Relaxed structures from a DFT study of the reaction O-AlMe(OiPr)* + H2O → O-Al(OH)(OiPr)* + CH4 (co-reactant's ligand exchange; following O-H* + AlMe2(OiPr) → O-AlMe(OiPr)* + CH4; the grafted Al is bonded to one O and one OH of the surface) on α-cristobalite SiO2(101) with 4.9 single silanols per nm²

They can include metastable forms and reference structures, such as a clean host or a free molecule. Learned potentials proposed many of the starting structures, and made any amorphous part.

A slab (AlC4H25O65Si32), relaxed in r2SCAN+rVV10 with the first 40 atoms held:
127
Lattice="12.8567 0 0 -2.0524 12.6918 0 0 0 25" pbc="T T F"
H 7.08 2.814 6
H 3.353 5.987 6
H -0.375 9.16 6
H 8.755 12.333 6
H 1.73 0.184 6.474
H 10.859 3.357 6.474
H 7.132 6.53 6.474
H 3.405 9.703 6.474
O 5.86 1.102 7.332
O 2.133 4.275 7.332
O 11.262 7.448 7.332
O 7.535 10.621 7.332
Si 6.589 2.542 7.355
Si 2.862 5.715 7.355
Si -0.866 8.888 7.355
Si 8.264 12.061 7.355
Si 2.254 0.295 7.843
O 9.267 0.518 7.774
Si 11.383 3.467 7.843
O 5.539 3.691 7.774
Si 7.656 6.64 7.843
O 1.812 6.864 7.774
Si 3.929 9.813 7.843
O 10.941 10.037 7.774
O 0 2.816 7.898
O 9.129 5.989 7.898
O 5.402 9.162 7.898
O 1.675 12.335 7.898
Si 5.232 0.017 8.345
O 2.383 1.84 8.29
Si 1.505 3.19 8.345
O 11.512 5.013 8.29
Si 10.634 6.363 8.345
O 7.785 8.186 8.29
Si 6.907 9.536 8.345
O 4.058 11.358 8.29
O 7.806 2.577 8.414
O 4.078 5.75 8.414
O 0.351 8.923 8.414
O 9.481 12.096 8.414
Si 9.106 1.719 8.855
O 10.407 2.675 8.865
Si 5.379 4.894 8.854
O 6.681 5.85 8.862
Si 1.65 8.063 8.85
O 2.952 9.02 8.863
Si 10.782 11.236 8.855
O -0.777 12.196 8.862
O 5.216 0.675 9.817
O 1.517 3.829 9.824
O 10.644 7 9.826
O 6.941 10.19 9.818
O 1.457 7.464 10.336
O 8.923 1.149 10.364
O 5.199 4.347 10.363
O 10.605 10.651 10.35
O 5.457 8.527 11.203
Si 6.257 9.931 11.245
Si 4.52 0.465 11.257
O 0.032 2.201 11.255
Si 0.834 3.611 11.265
O 9.185 5.352 11.261
Si 9.97 6.771 11.268
O 1.682 11.747 11.255
O 3.556 1.7 11.618
O -0.177 4.835 11.574
O 8.952 7.983 11.592
O 5.226 11.137 11.571
Si 9.389 1.364 11.903
Si 5.644 4.572 11.905
Si 1.919 7.722 11.867
Si 11.073 10.877 11.889
O 3.392 7.114 12.135
O 10.855 0.77 12.189
O 7.11 3.957 12.18
O 2.049 9.292 12.177
O -0.323 10.271 12.176
O -1.684 12.451 12.229
O 5.735 0.474 12.342
O 9.464 2.925 12.29
O 5.777 6.141 12.285
Si 12.415 1.141 12.394
O 1.975 3.64 12.405
Si 8.661 4.321 12.405
O 11.126 6.803 12.4
Si 4.931 7.511 12.361
O 7.396 9.963 12.391
Si 1.231 10.675 12.408
Si -0.398 5.946 12.735
Si 8.73 9.106 12.741
Si 4.985 12.298 12.654
O 8.327 0.547 12.839
Si 3.309 2.802 12.797
O 4.573 3.819 12.843
O 0.867 6.95 12.826
O 9.994 10.107 12.826
O 5.156 8.267 13.799
O 1.589 11.278 13.832
O -0.176 1.792 13.861
O 8.911 4.997 13.867
O 4.56 11.499 14.08
H 0.739 1.752 14.18
O 2.985 2.128 14.216
H 9.823 4.963 14.186
O -0.742 5.217 14.151
H 6.044 8.175 14.172
O 8.374 8.39 14.16
H 4.93 10.605 14.182
H -0.295 4.387 14.349
H 8.772 7.532 14.341
H 6.71 2.302 14.595
H 3.678 1.557 14.673
Al 2.808 11.624 15.006
O 4.801 0.637 15.338
H 5.455 3.26 15.387
C 6.258 2.541 15.56
H 3.34 9.347 16.041
C 5.713 1.293 16.229
H 7.017 3.016 16.186
H 6.553 0.61 16.434
C 3.098 10.342 16.431
H 2.2 10.223 17.044
H 3.908 10.627 17.109
H 4.154 2.258 17.35
C 5.006 1.6 17.536
H 4.638 0.684 17.999
H 5.68 2.096 18.236

A slab (AlC4H25O65Si32), relaxed in r2SCAN+rVV10 with the first 40 atoms held:
127
Lattice="12.8567 0 0 -2.0524 12.6918 0 0 0 25" pbc="T T F"
H 7.08 2.814 6
H 3.353 5.987 6
H -0.375 9.16 6
H 8.755 12.333 6
H 1.73 0.184 6.474
H 10.859 3.357 6.474
H 7.132 6.53 6.474
H 3.405 9.703 6.474
O 5.86 1.102 7.332
O 2.133 4.275 7.332
O 11.262 7.448 7.332
O 7.535 10.621 7.332
Si 6.589 2.542 7.355
Si 2.862 5.715 7.355
Si -0.866 8.888 7.355
Si 8.264 12.061 7.355
Si 2.254 0.295 7.843
O 9.267 0.518 7.774
Si 11.383 3.467 7.843
O 5.539 3.691 7.774
Si 7.656 6.64 7.843
O 1.812 6.864 7.774
Si 3.929 9.813 7.843
O 10.941 10.037 7.774
O 0 2.816 7.898
O 9.129 5.989 7.898
O 5.402 9.162 7.898
O 1.675 12.335 7.898
Si 5.232 0.017 8.345
O 2.383 1.84 8.29
Si 1.505 3.19 8.345
O 11.512 5.013 8.29
Si 10.634 6.363 8.345
O 7.785 8.186 8.29
Si 6.907 9.536 8.345
O 4.058 11.358 8.29
O 7.806 2.577 8.414
O 4.078 5.75 8.414
O 0.351 8.923 8.414
O 9.481 12.096 8.414
Si 9.106 1.719 8.855
O 10.407 2.675 8.866
Si 5.378 4.894 8.855
O 6.681 5.849 8.862
Si 1.65 8.063 8.851
O 2.953 9.02 8.863
Si 10.782 11.237 8.855
O -0.777 12.197 8.862
O 5.223 0.674 9.817
O 1.518 3.833 9.822
O 10.644 6.998 9.827
O 6.937 10.19 9.818
O 1.455 7.468 10.338
O 8.923 1.148 10.362
O 5.195 4.35 10.365
O 10.606 10.653 10.352
O 0.038 2.198 11.249
O 5.461 8.517 11.2
Si 6.254 9.925 11.245
O 1.687 11.741 11.248
Si 4.523 0.46 11.254
Si 0.836 3.61 11.262
O 9.185 5.347 11.263
Si 9.97 6.767 11.269
O 3.556 1.695 11.607
O -0.179 4.831 11.573
O 8.951 7.979 11.593
O 5.215 11.124 11.577
Si 9.388 1.359 11.902
Si 5.639 4.568 11.909
Si 1.915 7.722 11.871
Si 11.073 10.878 11.892
O 3.389 7.115 12.137
O 10.857 0.773 12.186
O 7.107 3.957 12.18
O 2.045 9.291 12.189
O -0.322 10.275 12.18
O -1.685 12.451 12.235
O 5.735 0.473 12.345
O 9.457 2.919 12.295
O 5.767 6.135 12.298
Si 12.416 1.143 12.392
O 1.98 3.643 12.399
Si 8.659 4.317 12.406
O 11.125 6.799 12.401
Si 4.928 7.51 12.363
O 7.396 9.96 12.389
Si 1.233 10.679 12.411
Si -0.4 5.94 12.736
Si 8.729 9.104 12.74
Si 4.982 12.29 12.657
O 8.332 0.529 12.832
Si 3.305 2.791 12.79
O 4.577 3.801 12.849
O 0.864 6.945 12.827
O 9.993 10.105 12.825
O 5.153 8.276 13.795
O 1.595 11.299 13.825
O -0.173 1.805 13.855
O 8.907 4.996 13.868
O -0.743 5.205 14.149
O 4.558 11.496 14.086
H 0.743 1.763 14.171
O 2.966 2.101 14.198
H 9.821 4.964 14.186
H 6.041 8.187 14.169
O 8.372 8.388 14.159
H 4.907 10.591 14.171
H -0.318 4.359 14.328
H 8.761 7.524 14.333
H 3.631 1.484 14.633
H 6.202 2.637 14.551
Al 2.808 11.615 15.021
H 7.351 1.455 15.207
O 4.739 0.617 15.377
C 6.577 2.182 15.468
H 3.072 9.241 15.897
H 7.043 2.964 16.071
C 5.451 1.51 16.236
C 3.057 10.233 16.36
H 4.729 2.278 16.542
H 3.978 10.334 16.94
H 2.232 10.227 17.079
H 6.72 0.058 17.208
C 5.96 0.798 17.476
H 5.149 0.288 17.997
H 6.418 1.513 18.162

A slab (AlC4H25O65Si32), relaxed in r2SCAN+rVV10 with the first 40 atoms held:
127
Lattice="12.8567 0 0 -2.0524 12.6918 0 0 0 25" pbc="T T F"
H 7.08 2.814 6
H 3.353 5.987 6
H -0.375 9.16 6
H 8.755 12.333 6
H 1.73 0.184 6.474
H 10.859 3.357 6.474
H 7.132 6.53 6.474
H 3.405 9.703 6.474
O 5.86 1.102 7.332
O 2.133 4.275 7.332
O 11.262 7.448 7.332
O 7.535 10.621 7.332
Si 6.589 2.542 7.355
Si 2.862 5.715 7.355
Si -0.866 8.888 7.355
Si 8.264 12.061 7.355
Si 2.254 0.295 7.843
O 9.267 0.518 7.774
Si 11.383 3.467 7.843
O 5.539 3.691 7.774
Si 7.656 6.64 7.843
O 1.812 6.864 7.774
Si 3.929 9.813 7.843
O 10.941 10.037 7.774
O 0 2.816 7.898
O 9.129 5.989 7.898
O 5.402 9.162 7.898
O 1.675 12.335 7.898
Si 5.232 0.017 8.345
O 2.383 1.84 8.29
Si 1.505 3.19 8.345
O 11.512 5.013 8.29
Si 10.634 6.363 8.345
O 7.785 8.186 8.29
Si 6.907 9.536 8.345
O 4.058 11.358 8.29
O 7.806 2.577 8.414
O 4.078 5.75 8.414
O 0.351 8.923 8.414
O 9.481 12.096 8.414
Si 9.107 1.719 8.854
O 10.406 2.676 8.865
Si 5.378 4.893 8.857
O 6.681 5.848 8.862
Si 1.65 8.064 8.851
O 2.953 9.02 8.863
Si 10.783 11.237 8.855
O -0.777 12.197 8.862
O 5.221 0.676 9.816
O 1.514 3.842 9.817
O 10.643 7.001 9.826
O 6.931 10.189 9.819
O 1.458 7.468 10.338
O 8.93 1.143 10.36
O 5.195 4.345 10.367
O 10.611 10.651 10.351
O 5.453 8.529 11.214
Si 6.249 9.936 11.25
Si 4.519 0.472 11.253
O 0.034 2.218 11.253
Si 0.831 3.629 11.257
O 9.167 5.37 11.267
Si 9.963 6.783 11.268
O 1.684 11.754 11.26
O 3.549 1.708 11.597
O -0.182 4.851 11.566
O 8.955 8.005 11.587
O 5.217 11.142 11.579
Si 9.395 1.371 11.898
Si 5.638 4.565 11.911
Si 1.915 7.73 11.871
Si 11.076 10.889 11.889
O 3.385 7.12 12.148
O 10.861 0.785 12.198
O 7.106 3.957 12.189
O 2.046 9.3 12.18
O -0.322 10.285 12.19
O -1.679 12.465 12.215
O 5.733 0.493 12.342
O 9.467 2.935 12.268
O 5.762 6.135 12.289
Si 12.422 1.155 12.394
O 1.983 3.672 12.386
Si 8.658 4.326 12.404
O 11.116 6.81 12.403
Si 4.927 7.511 12.371
O 7.392 9.974 12.392
Si 1.234 10.686 12.418
Si -0.406 5.955 12.733
Si 8.73 9.124 12.739
Si 4.983 12.313 12.654
O 8.332 0.553 12.83
Si 3.295 2.803 12.781
O 0.856 6.962 12.827
O 9.991 10.128 12.827
O 4.579 3.796 12.856
O 5.158 8.258 13.81
O 1.601 11.291 13.838
O -0.151 1.804 13.858
O 8.913 4.986 13.872
O -0.748 5.217 14.145
O 4.553 11.532 14.089
H 0.773 1.778 14.154
O 2.924 2.105 14.178
H 9.829 4.959 14.182
H 6.051 8.177 14.172
O 8.373 8.405 14.157
H 4.922 10.64 14.206
H -0.299 4.387 14.341
H 8.795 7.562 14.354
H 6.559 2.341 14.53
H 3.587 1.484 14.619
Al 2.808 11.654 15.025
O 4.701 0.66 15.35
H 7.403 1.149 15.542
C 6.711 1.995 15.555
H 3.129 9.312 15.97
H 7.18 2.804 16.119
C 5.387 1.596 16.185
H 4.744 2.485 16.231
C 3.104 10.318 16.402
H 4.039 10.453 16.954
H 2.3 10.32 17.143
H 6.224 0.183 17.59
C 5.559 1.05 17.591
H 4.597 0.747 18.006
H 5.993 1.809 18.244

A slab (AlC4H25O65Si32), relaxed in r2SCAN+rVV10 with the first 40 atoms held:
127
Lattice="12.8567 0 0 -2.0524 12.6918 0 0 0 25" pbc="T T F"
H 7.08 2.814 6
H 3.353 5.987 6
H -0.375 9.16 6
H 8.755 12.333 6
H 1.73 0.184 6.474
H 10.859 3.357 6.474
H 7.132 6.53 6.474
H 3.405 9.703 6.474
O 5.86 1.102 7.332
O 2.133 4.275 7.332
O 11.262 7.448 7.332
O 7.535 10.621 7.332
Si 6.589 2.542 7.355
Si 2.862 5.715 7.355
Si -0.866 8.888 7.355
Si 8.264 12.061 7.355
Si 2.254 0.294 7.843
O 9.266 0.518 7.774
Si 11.383 3.467 7.843
O 5.539 3.691 7.774
Si 7.656 6.64 7.843
O 1.812 6.864 7.774
Si 3.929 9.813 7.843
O 10.942 10.037 7.774
O 0 2.816 7.898
O 9.129 5.989 7.898
O 5.402 9.162 7.898
O 1.675 12.335 7.898
Si 5.232 0.017 8.345
O 2.383 1.84 8.29
Si 1.505 3.19 8.345
O 11.512 5.013 8.29
Si 10.634 6.363 8.345
O 7.785 8.186 8.29
Si 6.907 9.536 8.345
O 4.058 11.358 8.29
O 7.806 2.577 8.414
O 4.078 5.75 8.414
O 0.351 8.923 8.414
O 9.48 12.096 8.414
Si 9.107 1.719 8.854
O 10.406 2.676 8.866
Si 5.378 4.894 8.855
O 6.68 5.85 8.862
Si 1.65 8.063 8.85
O 2.952 9.021 8.862
Si 10.782 11.237 8.854
O -0.777 12.197 8.862
O 5.219 0.678 9.816
O 1.514 3.836 9.821
O 10.639 6.999 9.828
O 6.934 10.191 9.818
O 1.462 7.464 10.337
O 10.61 10.648 10.349
O 8.929 1.14 10.359
O 5.199 4.339 10.361
O 5.453 8.538 11.216
Si 6.253 9.941 11.249
Si 4.52 0.476 11.255
O 0.024 2.222 11.259
Si 0.831 3.628 11.263
O 9.168 5.374 11.279
Si 9.965 6.785 11.273
O 1.682 11.758 11.256
O 3.554 1.712 11.609
O -0.175 4.857 11.571
O 8.959 8.009 11.594
O 5.223 11.15 11.578
Si 9.398 1.369 11.895
Si 5.646 4.568 11.903
Si 1.925 7.729 11.867
Si 11.082 10.889 11.884
O 3.394 7.117 12.144
O 10.861 0.773 12.192
O 7.11 3.949 12.184
O 2.057 9.302 12.167
O -0.317 10.279 12.18
O -1.67 12.466 12.203
O 5.732 0.489 12.345
O 9.476 2.934 12.26
O 5.78 6.139 12.269
Si 12.421 1.149 12.392
O 1.977 3.66 12.398
Si 8.66 4.32 12.408
O 11.122 6.815 12.404
Si 4.936 7.509 12.368
O 7.395 9.98 12.392
Si 1.238 10.682 12.408
Si -0.398 5.964 12.735
Si 8.734 9.134 12.742
Si 4.986 12.317 12.655
O 8.331 0.562 12.834
Si 3.304 2.811 12.789
O 4.573 3.822 12.846
O 0.866 6.968 12.827
O 9.998 10.134 12.827
O 5.169 8.242 13.813
O 1.603 11.281 13.831
O -0.161 1.781 13.864
O 8.911 4.963 13.882
O 4.566 11.539 14.093
H 0.76 1.755 14.168
O 2.963 2.131 14.202
H 9.825 4.933 14.196
O -0.739 5.237 14.153
H 6.062 8.153 14.176
O 8.374 8.43 14.166
H 4.966 10.663 14.23
H -0.252 4.438 14.38
H 8.852 7.632 14.411
H 3.646 1.549 14.661
H 7.054 1.924 14.864
Al 2.811 11.64 15.013
H 5.762 3.111 15.092
O 4.753 0.647 15.358
C 6.401 2.389 15.606
H 3.37 9.361 16.019
C 5.551 1.351 16.317
H 7.027 2.93 16.317
C 3.121 10.347 16.426
H 6.215 0.63 16.818
H 3.962 2.687 16.88
H 2.228 10.209 17.042
H 3.933 10.628 17.104
C 4.637 1.973 17.357
H 4.036 1.206 17.847
H 5.215 2.5 18.118

A slab (AlC4H27O66Si32), relaxed in r2SCAN+rVV10 with the first 40 atoms held:
130
Lattice="12.8567 0 0 -2.0524 12.6918 0 0 0 27.5" pbc="T T F"
H 7.08 2.814 6
H 3.353 5.987 6
H -0.375 9.16 6
H 8.755 12.333 6
H 1.73 0.184 6.474
H 10.859 3.357 6.474
H 7.132 6.53 6.474
H 3.405 9.703 6.474
O 5.86 1.102 7.332
O 2.133 4.275 7.332
O 11.262 7.448 7.332
O 7.535 10.621 7.332
Si 6.589 2.542 7.355
Si 2.862 5.715 7.355
Si -0.866 8.888 7.355
Si 8.264 12.061 7.355
Si 2.254 0.294 7.843
O 9.266 0.518 7.774
Si 11.383 3.467 7.843
O 5.539 3.691 7.774
Si 7.656 6.64 7.843
O 1.812 6.864 7.774
Si 3.929 9.813 7.843
O 10.942 10.037 7.774
O 0 2.816 7.898
O 9.129 5.989 7.898
O 5.402 9.162 7.898
O 1.675 12.335 7.898
Si 5.232 0.017 8.345
O 2.383 1.84 8.29
Si 1.505 3.19 8.345
O 11.512 5.013 8.29
Si 10.634 6.363 8.345
O 7.785 8.186 8.29
Si 6.907 9.536 8.345
O 4.058 11.358 8.29
O 7.806 2.577 8.414
O 4.078 5.75 8.414
O 0.351 8.923 8.414
O 9.48 12.096 8.414
Si 1.644 8.064 8.844
Si 9.107 1.72 8.857
O 10.406 2.678 8.863
Si 5.377 4.89 8.852
O 6.676 5.853 8.865
O 2.957 9.01 8.867
Si 10.787 11.238 8.854
O -0.776 12.201 8.861
O 5.246 0.698 9.805
O 1.543 3.856 9.808
O 10.644 7.01 9.826
O 6.884 10.131 9.847
O 5.199 4.303 10.346
O 1.387 7.467 10.319
O 8.952 1.15 10.367
O 10.651 10.657 10.356
O 0.1 2.185 11.212
Si 0.881 3.602 11.249
O 1.858 11.673 11.229
Si 4.599 0.441 11.259
O 9.2 5.373 11.267
Si 10.012 6.774 11.286
Si 6.328 9.97 11.349
O 5.546 8.565 11.524
O 3.558 1.612 11.635
O -0.15 4.8 11.58
O 9.013 7.987 11.669
O 5.312 11.177 11.692
Si 1.938 7.659 11.823
Si 9.463 1.384 11.891
Si 5.678 4.488 11.88
O 3.406 6.977 11.921
Si -1.66 10.893 11.871
O 7.159 3.892 12.116
O -0.193 10.29 12.125
O 10.928 0.771 12.154
O 2.137 9.208 12.198
O -1.585 12.466 12.215
O 5.812 0.526 12.336
O 9.564 2.953 12.251
O 5.792 6.055 12.273
Si 12.487 1.141 12.366
O 2.04 3.634 12.369
Si 8.693 4.306 12.382
O 11.187 6.781 12.397
Si 4.89 7.381 12.392
O 7.573 10.071 12.373
Si 1.373 10.632 12.394
Si -0.355 5.905 12.745
Si 5.056 12.372 12.746
Si 3.33 2.743 12.789
O 4.631 3.72 12.836
O 0.929 6.891 12.832
Si 8.862 9.169 12.764
O 10.157 10.119 12.841
O 8.412 0.618 12.868
O -0.108 1.818 13.823
O 1.744 11.254 13.804
O 8.877 4.966 13.861
O 4.861 7.895 13.955
H 0.809 1.782 14.143
O 2.95 2.111 14.212
H 9.776 4.94 14.215
O -0.688 5.174 14.16
O 8.538 8.575 14.246
O 4.659 11.719 14.215
H -0.32 4.294 14.301
H 8.673 7.637 14.409
H 4.375 7.337 14.57
H 5.336 11.031 14.636
H 3.622 1.523 14.699
H 5.69 9.151 14.83
H 7.034 1.861 14.934
H 7.05 9.83 15.016
Al 2.911 11.675 15.018
H 5.788 3.103 15.097
O 6.108 9.953 15.205
O 4.687 0.665 15.408
C 6.383 2.371 15.646
H 3.276 9.388 16.106
C 5.474 1.385 16.362
H 7.016 2.903 16.359
C 3.118 10.406 16.477
H 3.915 2.793 16.817
H 6.098 0.665 16.914
H 2.212 10.373 17.089
H 3.952 10.629 17.147
C 4.548 2.077 17.346
H 3.904 1.351 17.844
H 5.119 2.614 18.105

A slab (AlC4H27O66Si32), relaxed in r2SCAN+rVV10 with the first 40 atoms held:
130
Lattice="12.8567 0 0 -2.0524 12.6918 0 0 0 27.5" pbc="T T F"
H 7.08 2.814 6
H 3.353 5.987 6
H -0.375 9.16 6
H 8.755 12.333 6
H 1.73 0.184 6.474
H 10.859 3.357 6.474
H 7.132 6.53 6.474
H 3.405 9.703 6.474
O 5.86 1.102 7.332
O 2.133 4.275 7.332
O 11.262 7.448 7.332
O 7.535 10.621 7.332
Si 6.589 2.542 7.355
Si 2.862 5.715 7.355
Si -0.866 8.888 7.355
Si 8.264 12.061 7.355
Si 2.254 0.294 7.843
O 9.266 0.518 7.774
Si 11.383 3.467 7.843
O 5.539 3.691 7.774
Si 7.656 6.64 7.843
O 1.812 6.864 7.774
Si 3.929 9.813 7.843
O 10.942 10.037 7.774
O 0 2.816 7.898
O 9.129 5.989 7.898
O 5.402 9.162 7.898
O 1.675 12.335 7.898
Si 5.232 0.017 8.345
O 2.383 1.84 8.29
Si 1.505 3.19 8.345
O 11.512 5.013 8.29
Si 10.634 6.363 8.345
O 7.785 8.186 8.29
Si 6.907 9.536 8.345
O 4.058 11.358 8.29
O 7.806 2.577 8.414
O 4.078 5.75 8.414
O 0.351 8.923 8.414
O 9.48 12.096 8.414
Si 1.643 8.061 8.846
Si 9.108 1.721 8.854
O 10.407 2.677 8.864
Si 5.377 4.892 8.856
O 6.678 5.851 8.862
O 2.954 9.011 8.866
Si 10.787 11.238 8.854
O -0.776 12.201 8.862
O 5.238 0.679 9.816
O 1.538 3.848 9.812
O 10.641 7.015 9.823
O 6.91 10.144 9.843
O 1.368 7.457 10.313
O 8.949 1.154 10.366
O 5.207 4.317 10.355
O 10.65 10.653 10.356
O 0.088 2.182 11.218
Si 4.575 0.434 11.266
Si 0.872 3.6 11.253
O 9.196 5.367 11.255
Si 10.004 6.77 11.278
Si 6.301 9.938 11.317
O 1.81 11.679 11.255
O 5.516 8.538 11.424
O 3.557 1.622 11.637
O -0.163 4.796 11.582
O 8.996 7.979 11.661
O 5.296 11.162 11.653
Si 1.935 7.644 11.815
Si 9.454 1.389 11.89
Si 5.668 4.525 11.896
O 3.396 6.964 11.884
Si -1.683 10.889 11.878
O 7.146 3.918 12.146
O 10.915 0.774 12.163
O 2.116 9.202 12.169
O -0.225 10.277 12.163
O -1.603 12.461 12.22
O 9.542 2.954 12.264
O 5.783 6.086 12.289
O 5.789 0.494 12.35
Si 12.476 1.14 12.372
O 2.022 3.624 12.382
Si 8.685 4.319 12.387
O 11.172 6.784 12.393
Si 4.859 7.41 12.398
O 7.507 10.022 12.398
Si 1.348 10.61 12.405
Si -0.367 5.909 12.741
Si 5.055 12.355 12.703
Si 3.329 2.755 12.791
O 4.62 3.735 12.835
O 0.916 6.889 12.826
Si 8.83 9.157 12.751
O 10.106 10.128 12.835
O 8.399 0.607 12.854
O -0.118 1.807 13.833
O 1.737 11.201 13.828
O 8.906 4.998 13.855
O 4.711 7.928 13.914
H 0.802 1.781 14.145
O 2.962 2.107 14.215
H 9.818 4.979 14.178
O -0.724 5.184 14.156
O 8.532 8.532 14.241
O 4.676 11.674 14.183
H -0.315 4.329 14.33
H 8.626 7.578 14.345
H 5.314 8.559 14.335
H 5.328 11.034 14.573
H 3.631 1.519 14.688
H 6.839 2.09 14.758
H 7.156 9.43 14.997
Al 2.914 11.628 15.017
H 5.546 3.194 15.24
O 6.274 9.796 15.226
O 4.722 0.618 15.401
C 6.267 2.463 15.611
H 3.501 9.378 16.096
H 6.132 9.643 16.166
C 5.551 1.33 16.326
H 6.956 2.971 16.288
C 3.258 10.377 16.472
H 6.307 0.635 16.726
H 3.925 2.504 17.096
H 2.377 10.258 17.11
H 4.07 10.698 17.134
C 4.695 1.828 17.476
H 4.204 0.994 17.978
H 5.299 2.369 18.207

A slab (AlC4H27O66Si32), relaxed in r2SCAN+rVV10 with the first 40 atoms held:
130
Lattice="12.8567 0 0 -2.0524 12.6918 0 0 0 27.5" pbc="T T F"
H 7.08 2.814 6
H 3.353 5.987 6
H -0.375 9.16 6
H 8.755 12.333 6
H 1.73 0.184 6.474
H 10.859 3.357 6.474
H 7.132 6.53 6.474
H 3.405 9.703 6.474
O 5.86 1.102 7.332
O 2.133 4.275 7.332
O 11.262 7.448 7.332
O 7.535 10.621 7.332
Si 6.589 2.542 7.355
Si 2.862 5.715 7.355
Si -0.866 8.888 7.355
Si 8.264 12.061 7.355
Si 2.254 0.294 7.843
O 9.266 0.518 7.774
Si 11.383 3.467 7.843
O 5.539 3.691 7.774
Si 7.656 6.64 7.843
O 1.812 6.864 7.774
Si 3.929 9.813 7.843
O 10.942 10.037 7.774
O 0 2.816 7.898
O 9.129 5.989 7.898
O 5.402 9.162 7.898
O 1.675 12.335 7.898
Si 5.232 0.017 8.345
O 2.383 1.84 8.29
Si 1.505 3.19 8.345
O 11.512 5.013 8.29
Si 10.634 6.363 8.345
O 7.785 8.186 8.29
Si 6.907 9.536 8.345
O 4.058 11.358 8.29
O 7.806 2.577 8.414
O 4.078 5.75 8.414
O 0.351 8.923 8.414
O 9.48 12.096 8.414
Si 1.645 8.064 8.844
Si 9.107 1.72 8.857
O 10.406 2.678 8.863
Si 5.377 4.89 8.852
O 6.676 5.853 8.865
O 2.957 9.01 8.867
Si 10.787 11.238 8.854
O -0.776 12.201 8.861
O 5.244 0.697 9.806
O 1.542 3.854 9.809
O 10.644 7.011 9.825
O 6.885 10.132 9.847
O 5.2 4.302 10.345
O 1.39 7.466 10.319
O 8.952 1.151 10.367
O 10.649 10.657 10.356
O 0.094 2.186 11.212
Si 0.877 3.602 11.249
O 1.85 11.675 11.228
Si 4.594 0.442 11.259
O 9.193 5.375 11.262
Si 10.007 6.775 11.284
Si 6.325 9.97 11.347
O 5.536 8.568 11.516
O 3.555 1.614 11.636
O -0.153 4.802 11.577
O 9.009 7.989 11.664
O 5.312 11.181 11.69
Si 1.935 7.66 11.825
Si 9.459 1.387 11.892
Si 5.675 4.49 11.88
O 3.402 6.979 11.934
Si -1.666 10.894 11.872
O 7.155 3.893 12.121
O -0.199 10.291 12.127
O 10.923 0.773 12.159
O 9.561 2.957 12.249
O 2.132 9.21 12.197
O -1.591 12.467 12.215
O 5.807 0.525 12.337
O 5.791 6.058 12.267
Si 12.482 1.142 12.368
O 2.033 3.631 12.372
Si 8.689 4.309 12.381
O 11.18 6.779 12.397
Si 4.89 7.384 12.392
O 7.565 10.065 12.376
Si 1.367 10.633 12.394
Si -0.36 5.906 12.744
Si 5.054 12.374 12.745
Si 3.327 2.745 12.79
O 4.625 3.726 12.834
O 0.921 6.894 12.831
Si 8.858 9.166 12.764
O 10.15 10.121 12.84
O 8.406 0.625 12.869
O -0.111 1.82 13.824
O 1.739 11.255 13.803
O 8.877 4.973 13.858
O 4.879 7.901 13.954
H 0.807 1.784 14.143
O 2.952 2.114 14.215
H 9.779 4.958 14.206
O -0.695 5.171 14.157
O 8.547 8.565 14.245
O 4.658 11.719 14.214
H -0.327 4.291 14.297
H 8.645 7.618 14.386
H 4.414 7.337 14.579
H 5.336 11.036 14.636
H 3.624 1.527 14.702
H 5.715 9.156 14.823
H 6.914 2.036 14.867
H 7.063 9.853 15.029
Al 2.909 11.671 15.017
H 5.612 3.183 15.203
O 6.118 9.961 15.208
O 4.691 0.66 15.407
C 6.288 2.455 15.657
H 3.277 9.382 16.098
C 5.492 1.368 16.36
H 6.935 2.978 16.364
C 3.116 10.398 16.472
H 6.197 0.658 16.82
H 3.871 2.623 17.007
H 2.209 10.36 17.083
H 3.949 10.621 17.144
C 4.59 1.927 17.445
H 4.038 1.125 17.935
H 5.172 2.46 18.199
